Relaxed structures: Fm-3m Cu(111) on R-3m Bi2Te2Se(0001)

3 cells of Cu(111) on 1 of Bi2Te2Se(0001), with [11-2] along [1-210]; the film is strained by −1.5% and −1.5% in the plane and +1.1% along its normal. The learned potential PET-MAD placed the film on the substrate, for up to three pairs of terminations. DFT then relaxed up to 6 Å on each side of the interface, with the rest of the substrate held and the rest of the film rigid, and the same atoms of each slab alone.

The interface (Bi6Cu18Se3Te6), relaxed in r2SCAN+rVV10:
33
Lattice="4.3063 0 0 -2.1532 3.7294 0 0 0 53.76" pbc="T T F"
Te 0.008 0.005 6.662
Bi 2.159 1.248 8.417
Se 0.005 2.49 10.268
Bi 0 0 12.104
Te 2.153 1.243 13.863
Te 0 2.486 16.967
Bi 0 0 18.726
Se 2.153 1.243 20.573
Bi 0 2.486 22.419
Te 0 0 24.178
Te 2.153 1.243 27.282
Bi 0 2.486 29.041
Se 2.146 3.722 30.9
Bi 2.136 1.238 32.712
Te -0.019 2.481 34.582
Cu 0.715 1.207 36.885
Cu 2.861 2.463 36.892
Cu 0.723 3.707 36.892
Cu 2.155 1.217 38.93
Cu 2.155 3.703 38.935
Cu 0.002 2.461 38.969
Cu 3.589 1.216 41.01
Cu 1.443 2.461 41.009
Cu -0.716 3.709 41.009
Cu 0.728 1.231 43.08
Cu -1.425 2.474 43.08
Cu 0.728 3.718 43.08
Cu 2.16 1.224 45.131
Cu 0.007 2.467 45.131
Cu 2.16 3.711 45.131
Cu 3.596 1.225 47.182
Cu 1.443 2.468 47.182
Cu -0.71 3.711 47.182

The strained slab of Fm-3m Cu(111) alone (Cu18), relaxed in r2SCAN+rVV10:
18
Lattice="4.3063 0 0 -2.1532 3.7294 0 0 0 24" pbc="T T F"
Cu 0.701 1.18 6.836
Cu 2.854 2.424 6.836
Cu 0.701 3.667 6.836
Cu 2.143 1.192 8.893
Cu -0.01 2.435 8.893
Cu 2.143 3.678 8.893
Cu 3.581 1.196 10.957
Cu 1.428 2.439 10.957
Cu -0.725 3.682 10.957
Cu 0.717 1.205 13.024
Cu 2.871 2.449 13.024
Cu 0.717 3.692 13.024
Cu 2.149 1.198 15.075
Cu -0.004 2.442 15.075
Cu 2.149 3.685 15.075
Cu 3.586 1.199 17.126
Cu 1.432 2.442 17.126
Cu -0.721 3.685 17.126
